Relaxed structures from a DFT study of gaseous AlH2(OSiMe3); name: dihydrido(trimethylsiloxo)aluminium

They can include metastable forms and fragments. An ion may have rearranged or come apart. Learned potentials proposed many of the starting structures.

The neutral form of AlH2(OSiMe3) (1 Al, 3 C, 11 H, 1 O and 1 Si atoms, singlet), relaxed in ωB97X-D3(BJ):
17
pbc="F F F"
Al -0.287 0.873 -2.799
H -1.236 0.498 -4.005
H 0.856 1.962 -2.913
C -1.333 0.668 1.334
Si -0.076 -0.166 0.232
C 1.618 0.567 0.529
C -0.047 -2.002 0.566
O -0.509 0.072 -1.337
H -1.362 1.755 1.15
H -1.089 0.513 2.397
H -2.342 0.266 1.155
H 1.627 1.648 0.314
H 2.377 0.09 -0.113
H 1.93 0.428 1.577
H -1.036 -2.451 0.381
H 0.683 -2.512 -0.082
H 0.229 -2.209 1.614

The cation of AlH2(OSiMe3) (1 Al, 3 C, 11 H, 1 O and 1 Si atoms, charge +1, doublet), relaxed in ωB97X-D3(BJ):
17
pbc="F F F"
Al -0.306 0.818 -2.982
H -1.586 0.416 -3.786
H 0.988 1.611 -3.375
C -1.336 0.73 1.356
Si -0.273 -0.194 0.177
C 1.705 0.621 0.755
C 0.041 -1.982 0.46
O -0.299 0.29 -1.327
H -1.28 1.817 1.203
H -1.087 0.49 2.401
H -2.38 0.414 1.174
H 1.524 1.685 0.568
H 2.339 0.085 0.039
H 1.716 0.281 1.798
H -0.887 -2.523 0.204
H 0.847 -2.37 -0.18
H 0.275 -2.191 1.515

The anion of AlH2(OSiMe3) (1 Al, 3 C, 11 H, 1 O and 1 Si atoms, charge -1, doublet), relaxed in ωB97X-D3(BJ):
17
pbc="F F F"
Al -0.17 0.941 -2.79
H -1.55 0.9 -3.665
H 0.03 2.391 -2.041
C -1.269 0.715 0.968
Si 0.036 -0.293 0.056
C 1.718 0.431 0.492
C -0.025 -2.051 0.737
O -0.227 -0.316 -1.529
H -1.261 1.752 0.596
H -1.09 0.73 2.057
H -2.275 0.301 0.788
H 1.786 1.464 0.114
H 2.525 -0.152 0.019
H 1.889 0.443 1.582
H -1.008 -2.509 0.536
H 0.743 -2.678 0.254
H 0.148 -2.07 1.827
